Computed properties of CsRbK4O2Cl2 (P4/m)

This crystal was built from RbK2OCl (P4/mbm; itself a constructed crystal) by replacing 50% of the Rb by Cs in an ordered pattern.

We optimised the atoms and lattice with plane-wave HSE06 in VASP, keeping the symmetry. For comparison we relaxed it with r2SCAN (VASP) and the machine-learned potential MACE-MPA-0+D3(BJ).

Computing times, on virtual CPUs of a shared Intel Xeon server
Method | k-points | One run
HSE06 (VASP) | 2×2×3 | not given
r2SCAN (VASP) | 4×4×5 | not given
r2SCAN (Quantum ESPRESSO) | 4×4×5 | 7.1 min on 8 CPUs
r2SCAN-L (VASP) | 4×4×5 | not given
SCAN0 (VASP) | 2×2×3 | not given
MACE-MPA-0+D3(BJ) | n/a | under 1 s on 1 CPU
One run is the wall time to compute the 10-atom cell from scratch, at fixed geometry with those k-points, plus any analysis of its bands, orbitals and charges, which differs between methods. Semilocal runs correct the energies, forces and stresses of HSE06 (VASP) and SCAN0 (VASP) for a coarse k-mesh, and a single run's time leaves them out.

The HSE06 k-mesh is coarse, which can put its gap about 0.05 eV off.

The crystal is tetragonal, P4/m (No. 83), with a = 7.192 Å, c = 5.703 Å. Its sites are O 1b (0, 0, 1/2), 1d (1/2, 1/2, 1/2); Cl 2e (0, 1/2, 0); K 4k (0.315, 0.186, 1/2); Cs 1a (0, 0, 0); Rb 1c (1/2, 1/2, 0).

Property | HSE06 | r2SCAN | MACE-MPA-0+D3(BJ)
Band gap (eV) | 1.73 | 0.97 | n/a
Formation energy (eV/atom) | −1.388 | −1.556 | −1.576
Volume per atom (Å³) | 29.50 | 28.95 | 28.62
Bulk modulus (GPa) | 36 | 21 | 25
Harmonic-mean electron mass (m_e) | n/a | 0.418 | n/a
Shear modulus (GPa) | 12 | 11 | 12

In HSE06 the gap is direct; the valence edge is mainly O p; the conduction edge is mainly K s and Cl s. SCAN0 typically makes a semiconductor's gap 0.7 eV too wide. The hybrid SCAN0 in the program VASP disagrees on the band gap, giving 2.66 eV. All-electron LDA in the program Elk disagrees on the band gap, giving 0.33 eV.

At 0 K, PBEsol in the program VASP finds no imaginary vibration at the zone centre.